Relaxed surfaces of PdSc7Bi7PtSr16O48 (P-1)

Miller indices refer to the conventional cell with roughly a = 11.5 Å, b = 11.6 Å, c = 8.1 Å, alpha = 89.8°, beta = 90.0°, gamma = 90.0°. A slab's termination, or an adsorbate's site, needn't be the most stable one. Unless it was free, the lattice is the bulk crystal's, which may come from another functional.

A (-111) slab (14 Bi, 96 O, 2 Pd, 2 Pt, 14 Sc and 32 Sr atoms), relaxed in r2SCAN with the first 64 atoms held:
160
Lattice="14.1333 0 0 -4.7011 13.3478 0 0 0 26.6671" pbc="T T F"
O 8.198 1.793 11.46
O -1.122 8.39 11.455
Sr 5.921 3.228 11.765
Sr 8.24 6.579 11.825
Sr -3.526 10.049 11.825
Sr -1.318 13.246 11.849
Pt 0.017 0.058 11.911
Sc 7.084 0.058 11.911
O 1.433 1.521 11.899
Sc 2.355 3.363 11.904
Bi 9.438 3.405 11.919
O 3.224 5.314 11.919
Sc -2.333 6.732 11.911
Bi 4.733 6.732 11.911
O 6.242 8.151 11.903
Bi 0.028 10.06 11.904
Sc 7.111 10.102 11.918
O 8.033 11.943 11.923
Sr 10.785 0.219 11.973
Sr -1.141 3.416 11.997
Sr 1.227 6.886 11.998
Sr 3.545 10.237 12.057
O 10.589 5.075 12.368
O 1.268 11.672 12.362
O -0.811 5.887 13.064
O 3.575 7.927 13.14
O 3.964 12.65 13.073
O 13.004 1.151 13.188
O 3.902 2.759 13.169
O 7.797 4.12 13.154
O 8.603 9.37 13.187
O -1.465 10.758 13.17
O 10.284 2.34 13.492
O 0.874 9 13.479
O -3.752 12.522 13.489
O 6.271 1.023 13.585
O 1.232 3.871 13.597
O 10.993 7.662 13.629
O 5.95 10.548 13.589
O 5.554 5.868 13.724
O 8.229 6.694 14.313
O 3.584 0.06 14.375
Sr 1.189 1.527 14.596
Sr 8.311 11.664 14.647
Sr 3.492 4.889 14.732
Sr 5.959 8.256 14.705
O 3.207 10.337 14.736
Bi 4.73 1.744 14.78
Sc 11.825 1.724 14.777
O 12.642 3.637 14.769
Bi 0.025 5.078 14.801
Pd 7.092 5.078 14.801
O 1.542 6.52 14.832
Sc 2.359 8.433 14.825
Bi 9.454 8.413 14.821
Sc -2.325 11.752 14.801
Bi 4.741 11.752 14.801
Sr 8.225 1.901 14.897
Sr 10.692 5.268 14.869
O 6.276 13.167 14.866
Sr -1.138 8.629 15.006
Sr 1.172 11.841 14.955
O -3.533 10.097 15.226
O 5.955 3.463 15.289
O 6.072 0.553 7.886
O 1.527 4.181 7.902
O 10.834 7.306 7.874
O 6.234 10.77 7.927
O 0.872 9.288 8.037
O 10.161 2.733 8.087
O 5.472 6.066 8.058
O -4.042 12.83 8.085
O 3.483 10.029 8.568
O -1.174 3.366 8.693
Sr 10.555 4.973 8.804
Sr 5.867 8.374 8.842
Sr 1.227 11.583 8.82
Sr 8.232 1.665 8.925
O 8.049 6.906 8.944
O 3.254 0.276 8.964
Bi 4.819 1.61 9.049
Sc 11.577 1.901 9.046
Bi 0.084 4.964 9.045
Sc 6.825 5.191 9.007
Bi 9.561 8.329 9.045
Sr -1.171 8.35 8.975
Sc -2.667 11.938 8.996
Sr 1.088 1.727 9.063
O 6.205 3.197 9.059
Sr 3.464 5.287 9.054
Pd 2.251 8.511 9.094
O -3.218 9.932 9.066
Bi 4.817 11.607 9.068
Sr 8.191 11.964 9.205
O 10.592 0.049 9.256
O 1.15 6.81 9.394
O -1.531 5.895 9.999
O 8.213 9.56 10.05
O 3.202 12.532 10.04
O 3.512 2.906 10.059
O 3.886 7.586 10.129
O -0.774 11.045 10.239
O 13.189 0.914 10.333
O 8.603 4.429 10.291
O 5.511 0.84 10.815
O 10.986 2.606 10.817
O 0.853 4.176 10.753
O 5.991 5.52 10.814
O 10.289 7.599 10.812
O 1.687 9.213 10.841
O 5.57 10.847 10.785
O -3.473 12.292 10.775
O 3.142 2.57 15.837
O 8.635 4.257 15.806
O 13.354 1.043 15.948
O -1.258 6.302 15.886
O 7.878 9.255 15.867
O 3.429 12.951 15.882
O 3.928 7.757 15.961
O -0.828 10.904 15.984
O 5.566 0.831 16.434
O 6.387 6.043 16.501
O 10.253 7.414 16.464
O 1.188 9.057 16.462
O 10.62 2.275 16.622
O 0.924 4.303 16.552
O 5.536 10.853 16.562
O -3.181 12.622 16.668
O 8.218 11.805 17.416
O 3.703 5.059 17.451
Bi 9.303 3.527 17.647
Sr 1.197 6.715 17.614
Bi 4.657 6.894 17.633
O -1.404 8.629 17.619
Sc 7.299 9.934 17.646
Pt -0.134 10.193 17.644
Sr 5.911 13.239 17.643
Bi 14.037 0.22 17.662
O 7.973 1.914 17.652
Sc 2.577 3.2 17.657
O 10.836 4.91 17.739
Sc -2.078 6.673 17.692
Sr 3.359 10.122 17.734
O 1.212 11.689 17.668
Sc 2.568 13.285 17.677
Sr -1.12 3.454 17.801
Sr 5.913 3.451 17.78
Sr -3.407 10.143 17.784
Sr 3.658 0.062 17.905
Sr 8.31 6.88 17.943
O 1.203 1.762 18.101
O 6.139 8.205 18.168
O 3.991 2.351 18.59
O -0.734 5.757 18.626
O 8.737 9.16 18.611
O 3.9 12.363 18.618
O 3.202 7.744 18.732
O 12.581 1.046 18.773
O 8.032 4.547 18.813
O -1.295 11.112 18.842

A (1-11) slab (14 Bi, 96 O, 2 Pd, 2 Pt, 14 Sc and 32 Sr atoms), relaxed in r2SCAN with the first 64 atoms held:
160
Lattice="14.1225 0 0 -4.7316 13.3769 0 0 0 26.69" pbc="T T F"
O 8.24 1.676 11.492
O -1.181 8.381 11.594
Sr 10.577 0.13 11.78
Sr 1.105 6.943 11.793
Sr 3.419 10.151 11.826
O 8.599 11.447 11.814
O 0.798 1.915 11.874
Sc 2.351 3.332 11.906
Bi 9.412 3.332 11.906
Sr -1.124 3.53 11.851
O 3.904 4.75 11.938
Sc -2.346 6.712 11.903
Bi 4.702 6.667 11.914
Pt -0.015 10.021 11.906
Sc 7.047 10.021 11.906
Sc 2.317 13.329 11.909
Bi -4.731 13.374 11.898
Sr 5.827 3.135 11.961
Sr 8.248 6.534 12.032
O 5.494 8.594 11.998
Sr -3.448 9.89 11.986
Sr -1.134 13.098 12.019
O 1.151 11.66 12.218
O 10.585 4.988 12.32
O 3.59 2.104 13.099
O 7.797 4.182 13.078
O -0.824 5.929 13.111
O 8.235 8.797 13.124
O 3.862 12.619 13.111
O 12.619 0.588 13.205
O 3.197 7.263 13.219
O -1.41 10.775 13.18
O 6.245 1.005 13.522
O 10.244 2.373 13.539
O 10.891 7.655 13.546
O 0.9 9.097 13.471
O -3.525 12.883 13.518
O 1.518 4.147 13.639
O 6.268 10.928 13.635
O 5.924 6.253 13.665
O -1.158 3.301 14.385
O 3.571 9.979 14.355
Sr 3.537 5.163 14.725
Sr 5.83 8.532 14.685
Sr 1.081 11.465 14.747
Bi 4.726 1.642 14.787
Sc 11.79 1.64 14.821
Sr 1.124 1.725 14.794
O 5.523 3.662 14.796
Bi -0.004 4.998 14.792
Pd 7.057 4.998 14.792
O 8.592 6.335 14.788
Sr -1.131 8.271 14.789
Sc 2.325 8.357 14.762
Bi 9.388 8.355 14.796
O 10.227 10.254 14.761
Sc -2.37 11.687 14.792
Bi 4.692 11.687 14.792
Sr 8.302 11.908 14.836
O -0.844 13.119 14.822
Sr 8.285 1.464 14.898
Sr 10.578 4.833 14.858
O 10.543 0.017 15.228
O 1.15 6.696 15.198
O 6.269 0.746 7.934
O 1.453 4.031 7.891
O 6.199 10.823 7.863
O 10.412 2.784 8.041
O 10.987 7.432 7.954
O 0.793 9.595 8.029
O -3.96 12.685 8.041
O 5.411 6.056 8.087
O 8.32 6.572 8.625
O -1.132 13.303 8.66
Sr 10.526 5.079 8.849
Sr 1.025 1.533 8.923
Sr 5.711 8.282 8.948
Bi 4.802 1.559 9.039
Sr 8.265 1.802 8.958
Bi 0.093 4.944 9.046
Sc 6.817 5.215 9.015
O 0.872 6.86 8.996
Sc 2.066 8.588 8.985
O 3.718 9.829 9.013
Bi 4.791 11.63 9.034
Sr 8.277 11.62 9.027
Sr 0.985 11.749 8.994
Sc -2.573 11.877 9.025
Pd 11.611 1.762 9.11
O -0.984 3.096 9.127
Sr 3.496 4.989 9.054
Bi 9.498 8.226 9.051
Sr -1.155 8.557 9.055
O 10.205 0.282 9.191
O 5.903 3.349 9.253
O 10.555 10.025 9.274
O 3.211 2.55 9.956
O 7.866 9.157 9.969
O -1.538 5.729 10.136
O 3.163 12.396 10.124
O 12.924 0.447 10.169
O 8.596 4.214 10.2
O 3.533 7.214 10.256
O -0.96 10.902 10.335
O 1.397 9.229 10.742
O -3.17 12.742 10.715
O 5.521 0.802 10.794
O 1.119 4.567 10.786
O 6.275 5.994 10.767
O 10.215 7.487 10.809
O 5.764 11.169 10.773
O 11.046 2.437 10.896
O 8.292 3.762 15.794
O -1.559 5.908 15.826
O 3.091 12.504 15.836
O 3.181 2.486 15.861
O 3.876 7.562 15.901
O 7.835 9.083 15.936
O -1.135 10.492 15.933
O 13.3 0.796 15.959
O 5.893 1.194 16.46
O 0.857 4.137 16.502
O 10.508 7.871 16.501
O 5.508 10.747 16.493
O -3.347 12.552 16.481
O 10.93 2.685 16.561
O 6.29 5.823 16.579
O 1.491 9.363 16.554
O 8.127 11.791 17.415
O 3.6 4.968 17.451
Pt 14 0.08 17.61
O 8.568 1.499 17.645
Sc 2.515 3.103 17.638
Sr 5.79 3.394 17.596
Bi 9.25 3.456 17.622
O 10.299 5.252 17.622
Sc -2.156 6.493 17.649
Bi 4.605 6.78 17.618
Sr 10.496 10.199 17.609
Sr 3.5 0.017 17.726
O -0.852 8.158 17.722
Sc 7.248 9.915 17.656
Bi -0.152 10.108 17.666
O 0.904 11.913 17.716
Sc 2.53 13.171 17.652
O 1.087 1.638 17.845
Sr 1.107 6.533 17.756
Sr 8.306 6.862 17.762
Sr 5.886 13.23 17.786
Sr -1.019 3.172 17.878
Sr 3.595 9.954 17.852
O 5.943 8.262 18.074
O 3.898 2.247 18.58
O -0.913 5.438 18.601
O 8.639 9.105 18.629
O 3.831 12.187 18.608
O 12.687 0.859 18.762
O 7.835 4.29 18.755
O 3.154 7.591 18.756
O -1.575 10.974 18.786

A (111) slab (14 Bi, 96 O, 2 Pd, 2 Pt, 14 Sc and 32 Sr atoms), relaxed in r2SCAN with the first 64 atoms held:
160
Lattice="14.1225 0 0 4.6884 13.3522 0 0 0 26.7135" pbc="T T F"
O 12.981 1.763 11.445
O 8.214 8.42 11.462
Sr 15.218 3.265 11.764
Sr 12.969 6.716 11.844
Sr 10.652 9.953 11.835
Sr 8.242 13.238 11.797
Sc 7.059 0.04 11.91
Bi 14.117 0.071 11.894
O 5.512 1.517 11.899
Bi 4.681 3.411 11.907
Sc 11.742 3.411 11.907
O 3.849 5.305 11.915
Bi 9.367 6.751 11.92
Sc 16.425 6.782 11.905
O 15.001 8.27 11.896
Sc 7.025 10.087 11.907
Pt 14.086 10.087 11.907
O 13.172 11.905 11.919
Sr 10.515 0.107 11.97
Sr 5.808 6.937 12.018
Sr 17.52 10.222 11.98
Sr 8.267 3.558 12.05
O 10.503 5.06 12.369
O 5.836 11.755 12.353
O 8.233 1.252 13.127
O 13.295 4.096 13.149
O 7.848 5.978 13.106
O 3.55 7.95 13.103
O 8.578 10.884 13.095
O 17.303 12.695 13.128
O 3.066 2.825 13.232
O 12.691 9.365 13.2
O 10.909 2.323 13.483
O 5.854 3.886 13.547
O 10.206 7.737 13.545
O 15.252 10.642 13.482
O 0.791 1.079 13.645
O 15.597 5.914 13.627
O 6.246 9.048 13.561
O 10.875 12.609 13.632
O 3.459 0.15 14.28
O 12.887 6.728 14.404
Sr 15.182 8.358 14.585
Sr 12.967 11.537 14.625
Sr 5.846 1.614 14.689
Sr 3.516 4.912 14.739
Pd 2.326 1.755 14.798
Bi 9.387 1.755 14.798
O 8.567 3.675 14.758
Sc 7.045 5.113 14.828
Bi 14.093 5.081 14.795
O 5.5 6.509 14.837
Bi 4.67 8.431 14.798
Sc 11.731 8.431 14.798
O 3.84 10.352 14.759
Sc 16.418 11.749 14.769
Bi 9.37 11.78 14.802
O 14.896 13.187 14.839
Sr 12.928 1.895 14.907
Sr 5.824 11.949 14.857
Sr 10.496 5.325 14.972
Sr 8.281 8.504 15.012
O 10.576 10.133 15.192
O 1.192 3.359 15.316
O 10.884 2.649 7.865
O 15.636 5.989 7.916
O 6.219 9.242 7.904
O 10.931 12.703 7.919
O 5.535 4.176 8.02
O 10.277 7.239 8.025
O 0.826 0.518 8.071
O 14.785 10.711 8.088
O 8.19 3.451 8.534
O 17.637 10.103 8.696
Sr 10.403 5.004 8.754
Sr 5.677 11.635 8.813
Sr 12.932 1.602 8.921
Sr 8.27 8.224 8.927
O 3.78 0.34 8.997
Sc 2.108 1.538 9.006
Bi 9.471 1.836 9.047
Sr 5.834 1.878 8.963
O 14.964 3.219 9.031
Bi 14.207 5.164 9.04
O 13.153 6.967 9.025
Sc 11.534 8.236 9.016
O 10.28 9.928 9.036
Sc 16.18 11.556 9.041
Bi 9.498 11.856 9.026
Pd 6.907 4.946 9.083
Sr 3.563 5.176 9.092
Bi 4.754 8.492 9.06
Sr 15.117 8.545 9.1
Sr 12.924 11.731 9.179
O 10.59 0.082 9.261
O 5.79 6.63 9.438
O 7.907 0.875 10.04
O 3.168 7.548 10.042
O 12.546 4.382 10.072
O 7.82 11.103 10.061
O 3.545 2.944 10.206
O 8.549 5.797 10.186
O 17.924 12.487 10.24
O 12.941 9.515 10.33
O 6.323 3.979 10.713
O 1.557 0.928 10.841
O 10.205 2.626 10.77
O 15.157 5.588 10.806
O 10.901 7.577 10.807
O 5.468 9.291 10.8
O 15.507 10.856 10.756
O 10.45 12.249 10.792
O 3.879 2.544 15.817
O 12.546 4.217 15.873
O 3.052 7.727 15.88
O 13.273 9.195 15.932
O 7.839 10.87 15.865
O 17.688 12.944 15.913
O 7.812 1.118 15.967
O 8.335 6.257 15.963
O 1.625 0.644 16.421
O 10.553 2.237 16.49
O 14.912 5.953 16.514
O 10.769 7.523 16.482
O 5.749 8.988 16.504
O 10.168 12.754 16.463
O 6.116 4.259 16.678
O 15.572 10.925 16.658
O 12.928 11.781 17.422
O 3.435 5.06 17.46
Sr 10.5 0.001 17.625
Bi 13.98 0.022 17.64
O 10.287 4.919 17.595
Pt 9.24 6.623 17.635
Sc 2.537 6.972 17.644
Sc 7.231 0.266 17.671
O 13.309 1.967 17.663
Bi 4.514 3.284 17.651
Sc 11.869 3.632 17.673
Sr 5.956 6.778 17.705
O 8.288 8.403 17.663
Sr 3.591 10.021 17.746
Sr 10.472 9.992 17.742
Bi 13.986 9.985 17.66
Sc 7.235 10.207 17.678
O 5.688 11.634 17.716
Sr 8.298 3.349 17.773
Sr 15.181 3.661 17.84
Sr 12.895 6.838 17.807
Sr 3.601 0.064 17.919
O 5.782 1.727 18.095
O 15.26 8.425 18.097
O 8.619 1.103 18.633
O 3.968 7.777 18.577
O 8.554 11.163 18.632
O 3.049 2.444 18.744
O 13.123 4.637 18.662
O 7.984 5.779 18.781
O 12.54 9.169 18.796
O 17.269 12.507 18.781
